Relaxed point defects in MgHg3Te4 (P-43m)

Each is one defect in a periodic cell, named by the atoms that it adds and removes. Nearby atoms may have rearranged, and its site needn't be the most stable one. Unless it was free, the lattice is the bulk crystal's, which may come from another functional.

One Mg vacancy (Hg18Mg5Te24), loosely relaxed in r2SCAN+rVV10:
47
Lattice="6.5039 -6.5039 6.5039 6.5039 -6.5039 -6.5039 6.5039 13.0078 0" pbc="T T T"
Te 7.937 -5.08 -5.054
Te 11.572 5.084 -5.054
Hg 9.759 -0.002 -3.371
Hg 9.679 -6.269 -3.294
Hg 6.719 -3.352 -3.297
Hg 12.798 3.353 -3.307
Hg 9.831 6.267 -3.285
Te 8.164 -8.148 -1.708
Te 11.463 -4.851 -1.659
Te 8.125 -1.562 -1.653
Te 11.393 1.566 -1.66
Te 8.046 4.848 -1.652
Te 11.345 8.153 -1.708
Te 14.694 -1.578 -1.574
Te 4.817 1.576 -1.577
Mg 6.503 -6.501 -0.176
Hg 9.889 -3.112 -0.103
Hg 9.63 3.108 -0.103
Mg 12.962 -6.544 -0.034
Mg 6.451 -0.061 -0.006
Mg 13.062 0.066 -0.008
Mg 6.547 6.547 -0.032
Hg 16.34 -3.165 0.159
Hg 3.177 3.159 0.16
Hg 3.629 -3.629 0.447
Hg 9.376 -9.374 0.451
Te 8.172 -4.849 1.356
Te 11.341 4.851 1.356
Te 14.585 -4.892 1.55
Te 11.439 -1.544 1.619
Te 8.078 1.544 1.621
Te 4.931 4.888 1.551
Te 11.421 -8.068 1.762
Te 4.941 -1.613 1.786
Te 14.572 1.61 1.787
Te 8.097 8.066 1.762
Hg 9.566 -6.421 3.238
Hg 6.638 -3.434 3.242
Hg 12.928 -3.348 3.23
Hg 6.589 3.344 3.232
Hg 12.877 3.433 3.24
Hg 9.948 6.416 3.243
Hg 9.757 -0.005 3.322
Te 5.516 -5.496 4.901
Te 8.122 -1.672 4.929
Te 11.391 1.671 4.924
Te 14.002 5.492 4.9

One Mg vacancy (Hg18Mg5Te24, charge +2), loosely relaxed in r2SCAN+rVV10:
47
Lattice="6.5039 -6.5039 6.5039 6.5039 -6.5039 -6.5039 6.5039 13.0078 0" pbc="T T T"
Te 7.45 -6.694 -5.555
Te 11.599 4.87 -5.009
Hg 9.918 6.532 -3.386
Hg 9.78 -7.16 -3.275
Hg 9.792 0.086 -3.333
Hg 6.514 3.345 -3.208
Hg 12.946 -3.304 -3.104
Hg 12.903 3.177 -3.127
Hg 6.177 -2.681 -2.888
Te 11.234 -5.036 -1.759
Te 5.077 -4.942 -1.679
Te 14.56 -1.454 -1.665
Te 8.237 4.983 -1.683
Te 8.25 -1.493 -1.538
Te 11.375 1.559 -1.494
Te 4.954 1.654 -1.529
Te 14.55 4.796 -1.46
Te 18.049 1.421 -1.422
Te 8.05 11.45 -1.439
Hg 16.013 -3.402 -0.407
Hg 3.594 3.792 -0.386
Hg 9.885 -9.885 -0.085
Hg 3.362 -3.342 -0.142
Hg 9.855 -3.344 -0.036
Hg 9.8 3.364 -0.009
Mg 6.695 6.542 0.05
Mg 6.629 -6.416 0.123
Mg 12.933 -6.36 0.058
Mg 6.665 0.148 0.089
Mg 13.077 0.054 0.149
Te 5.067 -1.69 1.469
Te 11.25 -7.989 1.617
Te 14.634 -4.781 1.619
Te 11.397 -1.621 1.605
Te 11.359 5.066 1.63
Te 8.153 8.273 1.622
Te 8.131 -4.751 1.702
Te 14.677 1.734 1.713
Te 8.185 1.782 1.692
Te 5.021 4.976 1.656
Hg 12.678 3.166 3.098
Hg 9.707 -0.036 3.186
Hg 9.787 6.788 3.312
Hg 9.676 -6.349 3.383
Hg 6.329 -3.355 3.4
Te 7.969 -1.517 4.896
Te 11.432 1.5 4.922

One Mg vacancy (Hg18Mg5Te24, charge +4), loosely relaxed in r2SCAN+rVV10:
47
Lattice="6.5039 -6.5039 6.5039 6.5039 -6.5039 -6.5039 6.5039 13.0078 0" pbc="T T T"
Te 6.586 -6.398 -6.407
Te 11.334 4.847 -5.019
Te 11.446 -1.588 -4.846
Te 8.137 1.668 -4.843
Hg 9.795 0.07 -3.297
Hg 13.028 3.245 -3.274
Hg 9.725 6.537 -3.275
Hg 10.206 -6.843 -2.823
Hg 6.187 -2.808 -2.817
Te 14.505 -1.577 -1.579
Te 8.228 -1.527 -1.555
Te 4.962 1.546 -1.575
Te 11.396 1.671 -1.641
Te 8.149 4.894 -1.638
Te 14.598 4.874 -1.611
Te 11.364 8.106 -1.614
Te 11.46 -4.809 -1.527
Hg 3.63 3.621 -0.377
Hg 16.084 -3.399 -0.247
Mg 6.51 -6.481 0.001
Mg 12.917 0.046 0.029
Hg 9.716 3.23 -0.034
Mg 6.582 6.471 0.036
Mg 13.011 -6.428 0.123
Hg 9.746 -3.247 0.076
Mg 6.591 0.008 0.102
Hg 16.152 3.208 0.086
Hg 9.714 9.691 0.07
Te 11.392 4.896 1.539
Te 11.342 -8.128 1.596
Te 8.103 -4.914 1.607
Te 4.907 -1.668 1.595
Te 11.379 -1.61 1.646
Te 8.18 1.624 1.655
Te 14.556 1.603 1.657
Te 8.125 8.097 1.666
Hg 9.802 -6.39 3.225
Hg 6.631 -3.229 3.224
Hg 6.547 3.215 3.205
Hg 12.767 3.163 3.189
Hg 9.653 6.269 3.18
Hg 12.996 -3.221 3.261
Hg 9.746 -0.034 3.276
Te 11.417 1.523 4.947
Te 14.518 4.869 4.865
Te 11.353 8.026 4.873
Te 8.028 -1.574 4.958

One Mg vacancy (Hg18Mg5Te24, charge +1, atomic moments summing to 0.6 μB), loosely relaxed in r2SCAN+rVV10:
47
Lattice="6.5039 -6.5039 6.5039 6.5039 -6.5039 -6.5039 6.5039 13.0078 0" pbc="T T T"
Te 12.304 6.186 -6.024
Te 11.369 -1.632 -4.8
Te 10.996 4.388 -4.289
Hg 9.698 0.084 -3.286
Hg 6.539 3.228 -3.21
Hg 9.53 6.573 -3.173
Hg 13.174 2.983 -3.086
Hg 10.153 -6.875 -2.938
Hg 6.127 -2.842 -2.893
Te 4.892 1.518 -1.686
Te 11.481 -4.826 -1.637
Te 8.167 -1.565 -1.554
Te 14.745 -1.517 -1.629
Te 14.596 4.897 -1.596
Te 11.329 8.103 -1.613
Te 11.392 1.472 -1.51
Te 7.994 4.909 -1.488
Hg 3.638 3.626 -0.446
Hg 16.288 3.065 -0.188
Hg 9.542 9.812 -0.183
Hg 16.25 -3.3 -0.066
Hg 9.811 3.308 -0.069
Mg 13.032 -6.496 -0.019
Mg 6.502 -6.448 -0.006
Hg 9.806 -3.271 0.029
Mg 13.043 -0.102 0.047
Mg 6.577 0.122 0.017
Mg 6.417 6.538 0.112
Te 11.408 -8.202 1.437
Te 4.825 -1.537 1.382
Te 8.141 -4.881 1.557
Te 14.56 -4.905 1.59
Te 11.426 -1.647 1.65
Te 14.606 1.638 1.556
Te 8.211 1.663 1.6
Te 11.461 4.884 1.564
Te 8.184 8.088 1.585
Hg 6.5 -3.094 3.003
Hg 9.758 -6.638 3.092
Hg 9.871 0.089 3.243
Hg 9.957 6.59 3.225
Hg 6.692 3.305 3.252
Hg 13.158 3.372 3.267
Te 5.113 -4.767 4.736
Te 8.103 -1.535 4.785
Te 8.039 -7.862 4.903
Te 11.502 1.679 4.885

One Mg vacancy (Hg18Mg5Te24, charge +3, atomic moments summing to 0.6 μB), loosely relaxed in r2SCAN+rVV10:
47
Lattice="6.5039 -6.5039 6.5039 6.5039 -6.5039 -6.5039 6.5039 13.0078 0" pbc="T T T"
Te 8.116 1.647 -4.854
Te 11.428 -1.593 -4.819
Te 11.274 4.77 -4.826
Hg 9.775 0.084 -3.28
Hg 13.04 3.189 -3.22
Hg 6.515 3.278 -3.234
Hg 9.671 6.542 -3.241
Hg 10.186 -6.854 -2.841
Hg 6.165 -2.828 -2.835
Te 14.567 -1.592 -1.591
Te 8.213 -1.549 -1.558
Te 4.953 1.556 -1.587
Te 11.392 1.627 -1.591
Te 8.113 4.901 -1.588
Te 14.576 4.895 -1.604
Te 11.38 8.079 -1.613
Te 11.453 -4.812 -1.542
Hg 3.629 3.627 -0.37
Hg 16.162 -3.328 -0.124
Mg 6.504 -6.485 0.026
Mg 12.947 -0.017 0.014
Hg 9.748 3.264 -0.017
Mg 6.516 6.492 0.036
Mg 13.022 -6.439 0.083
Hg 9.745 -3.255 0.085
Mg 6.592 0.028 0.072
Hg 16.136 3.225 0.08
Hg 9.741 9.669 0.07
Te 11.369 -8.128 1.564
Te 8.103 -4.907 1.621
Te 4.906 -1.629 1.561
Te 8.179 1.629 1.635
Te 14.547 1.58 1.624
Te 11.401 4.899 1.588
Te 8.099 8.094 1.637
Te 11.388 -1.622 1.652
Hg 9.813 -6.419 3.209
Hg 6.596 -3.204 3.209
Hg 6.576 3.223 3.222
Hg 12.871 3.196 3.219
Hg 9.694 6.377 3.206
Hg 9.772 0.001 3.265
Te 14.682 4.791 4.787
Te 11.273 8.203 4.777
Te 8.055 -1.561 4.923
Te 11.404 1.573 4.936
Te 12.913 6.438 6.427

One Mg vacancy (Hg36Mg11Te48, charge -2), relaxed in r2SCAN+rVV10:
95
Lattice="6.5039 13.0078 6.5039 6.5039 6.5039 -13.0078 -6.5039 13.0078 -6.5039" pbc="T T T"
Te 1.594 17.915 -14.669
Hg 3.215 16.282 -13.053
Mg -0.014 19.486 -13.036
Hg 3.241 22.766 -13.045
Te 4.9 11.356 -11.427
Te 1.597 14.618 -11.412
Te -1.622 17.899 -11.404
Te 4.891 17.893 -11.413
Te 1.592 21.112 -11.426
Te 4.886 24.412 -11.424
Hg 6.623 9.641 -9.882
Hg 6.372 29.372 -9.867
Hg 3.278 12.978 -9.808
Hg 3.244 19.512 -9.768
Hg 6.511 22.777 -9.776
Hg 3.255 26.048 -9.765
Hg -0.06 16.209 -9.736
Hg 6.551 16.297 -9.739
Te 4.914 8.098 -8.151
Te 8.095 11.381 -8.167
Te 1.606 11.4 -8.132
Te -1.664 14.591 -8.101
Te 4.907 14.608 -8.135
Te 1.592 17.896 -8.13
Te 8.169 17.924 -8.122
Te 4.908 21.112 -8.121
Te 1.608 24.414 -8.128
Te 8.133 24.406 -8.125
Te 4.916 27.646 -8.128
Hg 9.854 22.673 -6.67
Hg 3.266 9.722 -6.554
Mg -0.033 12.988 -6.527
Mg 6.522 12.998 -6.532
Hg 3.255 16.249 -6.524
Mg -0.019 19.495 -6.505
Mg 6.542 19.503 -6.52
Hg 3.256 22.761 -6.51
Mg 6.502 26.01 -6.521
Hg -3.379 16.153 -6.384
Hg 9.874 16.377 -6.39
Te -5.122 14.4 -5.126
Te 11.606 18.111 -5.105
Te 1.601 8.113 -4.91
Te -1.661 11.41 -4.92
Te 4.893 11.401 -4.922
Te 1.589 14.607 -4.924
Te 8.131 14.635 -4.946
Te -1.651 17.885 -4.922
Te 4.901 17.904 -4.918
Te 1.583 21.126 -4.905
Te 8.152 21.113 -4.933
Te 4.887 24.416 -4.893
Hg -3.371 13.142 -3.376
Hg 9.871 19.403 -3.375
Hg 6.494 9.749 -3.257
Hg -0.044 9.784 -3.297
Hg 3.25 13.016 -3.267
Hg -0.025 16.261 -3.271
Hg 6.533 16.265 -3.262
Hg 3.265 19.531 -3.269
Hg 6.536 22.727 -3.299
Hg 3.206 6.472 -3.231
Hg -3.223 19.551 -3.232
Hg 0.147 22.865 -3.162
Hg 3.149 25.872 -3.18
Te 1.585 4.854 -1.61
Te -1.605 8.107 -1.612
Te 4.884 8.105 -1.61
Te 1.607 11.389 -1.625
Te -1.625 14.588 -1.637
Te 4.911 14.614 -1.617
Te 1.604 17.906 -1.633
Te 8.144 17.927 -1.644
Te 4.895 21.134 -1.603
Te -1.591 21.161 -1.611
Te 1.412 24.613 -1.426
Hg 3.153 22.863 -0.157
Mg -0.005 6.476 -0.009
Hg 3.28 9.795 0.037
Mg -0.003 13 -0.016
Mg 6.509 13.005 0.02
Hg 9.714 16.228 0.014
Hg 3.255 16.272 -0.008
Mg -0.003 19.533 -0.021
Mg 6.51 19.499 -0.019
Te 1.6 8.107 1.588
Te 4.911 11.416 1.645
Te 1.618 14.601 1.599
Te 8.092 14.609 1.637
Te 4.904 17.902 1.615
Te 1.585 21.165 1.569
Hg 3.219 19.566 3.201
Hg 3.367 13.17 3.336
Hg 6.347 16.162 3.343
Te 5.11 14.412 5.103

One Mg vacancy (Hg36Mg11Te48, charge -1, atomic moments summing to 0.7 μB), relaxed in r2SCAN+rVV10:
95
Lattice="6.5039 13.0078 6.5039 6.5039 6.5039 -13.0078 -6.5039 13.0078 -6.5039" pbc="T T T"
Te 1.611 17.899 -14.668
Hg 3.227 16.273 -13.049
Mg -0.002 19.476 -13.037
Hg 3.259 22.752 -13.033
Te 4.901 11.361 -11.405
Te 1.598 14.619 -11.404
Te -1.615 17.894 -11.391
Te 4.887 17.885 -11.402
Te 1.595 21.101 -11.421
Te 4.893 24.387 -11.405
Hg 6.63 9.648 -9.872
Hg 6.405 29.354 -9.869
Hg 3.268 12.998 -9.787
Hg 3.246 19.51 -9.766
Hg -0.003 22.751 -9.765
Hg 6.527 22.756 -9.766
Hg 3.26 26.027 -9.76
Hg -0.041 16.226 -9.731
Hg 6.533 16.281 -9.738
Te 8.11 11.366 -8.153
Te 4.914 8.09 -8.146
Te 1.616 11.392 -8.123
Te -1.643 14.593 -8.094
Te 4.903 14.605 -8.117
Te 1.598 17.893 -8.118
Te 8.156 17.898 -8.115
Te 4.904 21.097 -8.112
Te 1.615 24.395 -8.124
Te 8.139 24.396 -8.116
Te 4.927 27.629 -8.131
Hg 9.863 22.678 -6.638
Hg 3.275 9.728 -6.541
Mg -0.024 12.976 -6.511
Mg 6.519 12.982 -6.528
Hg 3.244 16.243 -6.511
Mg -0.015 19.487 -6.494
Mg 6.531 19.486 -6.504
Hg 3.258 22.745 -6.497
Mg 6.506 25.995 -6.502
Hg 3.246 29.239 -6.5
Hg -3.358 16.155 -6.373
Hg 9.863 16.348 -6.396
Te -5.101 14.392 -5.105
Te 11.589 18.086 -5.089
Te 1.61 8.109 -4.909
Te -1.65 11.389 -4.91
Te 4.894 11.394 -4.906
Te 1.592 14.596 -4.913
Te 8.13 14.615 -4.93
Te -1.637 17.873 -4.899
Te 4.892 17.884 -4.899
Te 1.586 21.118 -4.886
Te 8.143 21.113 -4.917
Te 4.874 24.404 -4.87
Hg -3.341 13.135 -3.361
Hg 9.854 19.424 -3.358
Hg -0.03 9.775 -3.288
Hg 3.248 13.013 -3.257
Hg 6.522 16.24 -3.253
Hg -0.008 16.251 -3.251
Hg 3.256 19.517 -3.255
Hg 6.522 22.733 -3.267
Hg 3.228 6.495 -3.238
Hg -3.229 19.545 -3.234
Hg 0.12 22.849 -3.156
Hg 3.159 25.916 -3.164
Te 1.617 4.857 -1.606
Te -1.595 8.102 -1.608
Te 4.898 8.101 -1.604
Te 1.613 11.383 -1.624
Te -1.611 14.573 -1.625
Te 4.911 14.596 -1.607
Te 1.617 17.885 -1.615
Te 8.147 17.9 -1.643
Te -1.59 21.134 -1.604
Te 4.892 21.115 -1.594
Te 1.426 24.587 -1.432
Hg 3.161 22.849 -0.138
Mg 0.006 6.47 -0.004
Hg 3.278 9.784 0.024
Mg 0.003 12.978 -0.004
Mg 6.517 12.986 0.02
Hg 3.265 16.256 0.012
Mg 0.001 19.504 -0.007
Mg 6.52 19.488 -0.008
Te 1.604 8.11 1.594
Te 4.908 11.397 1.64
Te 1.624 14.58 1.605
Te 8.112 14.606 1.628
Te 4.921 17.882 1.625
Te 1.605 21.135 1.578
Hg 3.239 19.546 3.213
Hg 3.355 13.13 3.341
Hg 6.398 16.164 3.352
Te 5.099 14.408 5.091

Hg in place of one Te atom (Hg19Mg6Te23, charge -4), relaxed in r2SCAN+rVV10:
48
Lattice="6.5039 -6.5039 6.5039 6.5039 -6.5039 -6.5039 6.5039 13.0078 0" pbc="T T T"
Hg 6.318 -4.336 -4.89
Te 8.176 1.545 -4.917
Te 11.322 4.84 -4.858
Hg 8.591 -6.855 -4.777
Hg 6.492 3.083 -3.272
Hg 12.89 -3.135 -3.187
Hg 9.804 -0.132 -3.2
Hg 13.073 3.359 -3.12
Hg 9.81 6.535 -3.07
Hg 8.406 -4.597 -2.801
Te 5.036 -4.763 -1.714
Te 8.274 -8.007 -1.642
Te 11.418 -4.923 -1.63
Te 8.013 -1.553 -1.605
Te 14.677 -1.531 -1.644
Te 11.434 1.61 -1.582
Te 8.067 4.885 -1.585
Te 4.834 1.787 -1.465
Mg 6.566 -6.439 -0.09
Hg 9.851 -3.106 -0.083
Hg 9.831 -9.596 0.025
Mg 13.008 -6.525 -0.042
Hg 16.261 -3.283 -0.043
Hg 3.482 -3.191 -0.027
Mg 19.467 -0.072 0.002
Mg 13.064 0.019 0.026
Mg 6.499 0.083 0.001
Hg 9.784 3.278 0.019
Mg 6.494 6.549 0.043
Hg 2.735 2.527 0.763
Te 4.86 4.884 1.508
Te 8.095 8.255 1.547
Te 8.168 -4.822 1.573
Te 14.726 1.591 1.593
Te 11.457 4.953 1.574
Te 11.531 -8.102 1.73
Te 4.923 -1.47 1.714
Te 11.461 -1.546 1.673
Te 8.095 1.708 1.65
Hg 9.779 6.653 3.148
Hg 9.912 -6.351 3.229
Hg 6.64 -3.089 3.246
Hg 13.111 3.267 3.197
Hg 9.597 -0.042 3.293
Te 8.165 -8.078 4.823
Te 4.934 -4.864 4.84
Te 11.432 1.618 4.821
Te 8.263 -1.696 5.078

Hg in place of one Te atom (Hg19Mg6Te23, charge -2), relaxed in r2SCAN+rVV10:
48
Lattice="6.5039 -6.5039 6.5039 6.5039 -6.5039 -6.5039 6.5039 13.0078 0" pbc="T T T"
Mg 12.942 6.421 -6.371
Te 11.298 4.795 -4.788
Hg 6.317 -4.392 -4.651
Te 11.606 -1.38 -4.746
Hg 8.517 -6.963 -4.579
Hg 9.269 -4.127 -4.163
Hg 6.48 3.215 -3.192
Hg 12.944 -3.349 -3.06
Hg 9.616 -0.078 -3.084
Hg 13.054 3.317 -3.05
Hg 9.816 6.564 -3.088
Te 11.234 -5.067 -1.698
Te 5.075 -4.787 -1.697
Te 7.922 -1.816 -1.745
Te 8.217 -7.971 -1.602
Te 14.61 -1.583 -1.575
Te 8.105 11.395 -1.562
Te 4.878 1.555 -1.526
Te 11.375 1.579 -1.54
Te 17.89 1.596 -1.533
Te 8.085 4.907 -1.545
Hg 9.798 -3.183 -0.148
Hg 3.623 3.619 -0.099
Hg 16.208 -3.292 0.035
Hg 3.533 -3.171 -0.02
Mg 6.571 -0.135 0.018
Mg 12.983 6.512 -0.019
Mg 6.602 6.673 0.024
Hg 9.796 -9.574 0.066
Mg 12.86 -6.49 0.06
Mg 13.01 0.004 0.086
Hg 9.758 3.256 0.074
Te 8.13 -4.856 1.569
Te 14.57 -4.936 1.646
Te 8.068 1.612 1.64
Te 14.68 1.61 1.63
Te 8.176 8.298 1.62
Te 11.371 -1.626 1.657
Te 11.384 4.934 1.656
Te 11.492 -8.145 1.807
Te 4.915 -1.496 1.786
Hg 9.688 -6.514 3.188
Hg 6.473 -3.325 3.21
Hg 13.063 3.268 3.233
Hg 9.677 -0.027 3.3
Hg 9.72 6.608 3.254
Te 11.384 1.624 4.883
Te 8.056 -1.641 5

Hg in place of one Te atom (Hg19Mg6Te23), relaxed in r2SCAN+rVV10:
48
Lattice="6.5039 -6.5039 6.5039 6.5039 -6.5039 -6.5039 6.5039 13.0078 0" pbc="T T T"
Hg 9.089 -5.234 -5.185
Te 8.17 1.587 -4.89
Te 11.264 4.951 -4.823
Te 11.357 -1.484 -4.743
Hg 6.262 -4.328 -4.532
Hg 12.932 3.232 -3.357
Hg 9.75 6.625 -3.022
Hg 10.112 -6.767 -2.882
Hg 9.549 0.007 -2.945
Te 7.807 -1.834 -1.85
Te 4.99 -4.666 -1.689
Te 14.469 4.97 -1.652
Te 14.531 -1.583 -1.592
Te 4.972 1.59 -1.642
Te 11.384 1.645 -1.573
Te 17.754 1.706 -1.589
Te 8.018 4.917 -1.585
Te 11.407 -4.776 -1.475
Te 1.489 -1.453 -1.471
Hg 3.628 3.608 -0.274
Hg 3.236 -3.213 -0.071
Hg 9.556 -2.991 -0.055
Mg 6.388 -6.365 -0.016
Hg 16.229 -3.196 -0.014
Mg 6.599 -0.076 -0.048
Hg 9.736 3.331 0.001
Hg 9.676 -9.531 0.062
Mg 12.937 -6.505 0.116
Mg 12.994 0.065 0.075
Mg 19.312 0.14 0.107
Mg 6.458 6.544 0.054
Te 8.164 -4.904 1.571
Te 4.961 -1.647 1.618
Te 11.337 -1.57 1.623
Te 8.124 1.601 1.592
Te 11.379 4.96 1.628
Te 8.124 8.153 1.587
Te 14.635 1.669 1.664
Te 11.412 -8.132 1.752
Hg 13.029 -3.252 3.134
Hg 6.518 -3.408 3.23
Hg 6.495 3.216 3.203
Hg 9.706 -6.519 3.286
Hg 9.717 0.025 3.329
Hg 13.017 3.322 3.268
Hg 9.697 6.513 3.284
Te 8.013 -1.629 4.934
Te 11.39 1.658 4.914

Hg in place of one Te atom (Hg19Mg6Te23, charge +2), relaxed in r2SCAN+rVV10:
48
Lattice="6.5039 -6.5039 6.5039 6.5039 -6.5039 -6.5039 6.5039 13.0078 0" pbc="T T T"
Hg 8.596 -5.306 -5.305
Te 11.372 4.912 -4.859
Te 11.374 -1.621 -4.809
Hg 9.723 0.118 -3.293
Hg 12.939 3.176 -3.301
Hg 9.635 6.489 -3.303
Hg 10.079 -6.85 -2.908
Hg 6.128 -2.896 -2.9
Te 11.371 -11.343 -1.575
Te 11.411 -4.826 -1.601
Te 8.168 -1.58 -1.603
Te 14.591 -1.572 -1.583
Te 4.929 1.543 -1.638
Te 11.365 1.617 -1.586
Te 8.07 4.919 -1.571
Te 14.505 4.892 -1.634
Te 11.345 8.048 -1.626
Hg 3.563 3.581 -0.361
Mg 6.48 -6.478 0.019
Mg 12.986 -6.453 0.04
Hg 16.258 -3.213 -0.037
Mg 6.562 0.017 0.039
Mg 12.944 -0.011 0.009
Hg 16.128 3.233 -0.004
Hg 9.76 3.309 -0.012
Hg 9.663 9.685 -0.009
Hg 9.748 -3.25 0.064
Mg 6.471 6.496 0.058
Te 11.336 -8.115 1.544
Te 4.886 -1.648 1.538
Te 8.095 -4.893 1.603
Te 14.603 -4.84 1.586
Te 8.161 1.621 1.613
Te 14.534 1.615 1.608
Te 11.389 4.922 1.626
Te 8.105 8.084 1.646
Te 11.368 -1.609 1.653
Hg 9.696 -6.501 3.233
Hg 6.488 -3.298 3.225
Hg 13.038 -3.217 3.242
Hg 6.616 3.249 3.23
Hg 12.908 3.218 3.244
Hg 9.751 0.015 3.284
Hg 9.764 6.494 3.286
Te 8.012 -1.594 4.895
Te 11.382 1.591 4.949
Te 14.597 4.86 4.867
Mg 12.854 6.376 6.373

Hg in place of one Te atom (Hg19Mg6Te23, charge -3, atomic moments summing to 0.6 μB), relaxed in r2SCAN+rVV10:
48
Lattice="6.5039 -6.5039 6.5039 6.5039 -6.5039 -6.5039 6.5039 13.0078 0" pbc="T T T"
Hg 6.395 -4.321 -5.002
Hg 8.635 -6.704 -4.902
Te 8.072 1.563 -4.831
Te 11.322 4.815 -4.844
Hg 8.737 -4.244 -3.178
Hg 12.909 -3.218 -3.179
Hg 9.769 -0.072 -3.169
Hg 6.469 3.185 -3.116
Hg 13.119 3.371 -3.128
Hg 9.858 6.584 -3.111
Te 5.148 -4.75 -1.784
Te 8.276 -7.887 -1.731
Te 11.367 -4.951 -1.611
Te 8.065 -1.625 -1.577
Te 14.644 -1.581 -1.619
Te 11.456 1.625 -1.581
Te 8.135 4.925 -1.555
Te 4.803 1.632 -1.468
Mg 6.527 -6.473 -0.089
Hg 3.559 -3.224 -0.066
Hg 9.777 -9.526 -0.033
Mg 12.934 -6.541 0.037
Hg 16.185 -3.308 0.033
Hg 9.878 -3.153 0.024
Mg 6.485 -0.032 0.038
Mg 13.045 -0.003 0.038
Mg 6.532 6.59 0.03
Hg 9.771 3.215 0.057
Hg 2.972 2.83 0.586
Te 8.149 8.267 1.538
Te 8.122 -4.841 1.585
Te 14.726 1.602 1.56
Te 11.432 4.93 1.583
Te 4.935 4.964 1.588
Te 11.447 -1.549 1.731
Te 8.082 1.62 1.667
Te 11.485 -8.154 1.764
Te 4.879 -1.503 1.759
Hg 9.777 -6.455 3.201
Hg 13.08 3.22 3.168
Hg 9.729 6.597 3.161
Hg 6.563 -3.176 3.265
Hg 9.625 -0.054 3.388
Te 14.633 4.847 4.85
Te 11.399 1.635 4.873
Te 11.365 8.113 4.856
Te 8.159 -1.715 5.105
Mg 12.904 6.374 6.465

Hg in place of one Te atom (Hg19Mg6Te23, charge -1, atomic moments summing to 0.5 μB), relaxed in r2SCAN+rVV10:
48
Lattice="6.5039 -6.5039 6.5039 6.5039 -6.5039 -6.5039 6.5039 13.0078 0" pbc="T T T"
Hg 8.881 -5.168 -5.111
Te 8.193 1.562 -4.901
Te 11.39 -1.478 -4.812
Te 11.284 4.93 -4.835
Hg 6.153 -4.339 -4.487
Hg 12.94 -3.277 -3.285
Hg 12.947 3.224 -3.328
Hg 9.845 -6.675 -3.025
Hg 9.631 -0.063 -3
Hg 9.766 6.586 -3.019
Te 7.854 -1.845 -1.853
Te 4.986 -4.703 -1.657
Te 11.313 -11.312 -1.595
Te 14.537 -1.588 -1.595
Te 11.377 1.64 -1.563
Te 4.998 1.667 -1.607
Te 8.024 4.901 -1.597
Te 14.458 4.883 -1.556
Te 11.383 -4.831 -1.511
Te 1.537 -1.438 -1.473
Hg 9.608 -3.042 -0.078
Mg 6.598 -0.08 -0.098
Hg 3.305 3.462 -0.086
Mg 6.413 -6.386 0.014
Hg 3.296 -3.16 -0.028
Hg 16.237 -3.216 -0.023
Hg 9.737 3.33 0.014
Mg 6.487 6.559 0.029
Hg 9.731 -9.583 0.076
Mg 12.951 -6.494 0.074
Mg 13.013 0.075 0.067
Mg 19.356 0.132 0.134
Te 8.198 -4.92 1.587
Te 4.993 -1.61 1.631
Te 11.359 -1.563 1.603
Te 8.09 1.627 1.571
Te 11.372 4.967 1.649
Te 8.14 8.171 1.579
Te 11.438 -8.12 1.739
Te 14.657 1.653 1.684
Hg 13.027 -3.283 3.108
Hg 6.553 -3.359 3.2
Hg 9.812 -6.462 3.334
Hg 9.728 0.065 3.263
Hg 13.05 3.35 3.273
Hg 9.696 6.544 3.307
Te 8.024 -1.538 4.854
Te 11.413 1.665 4.887
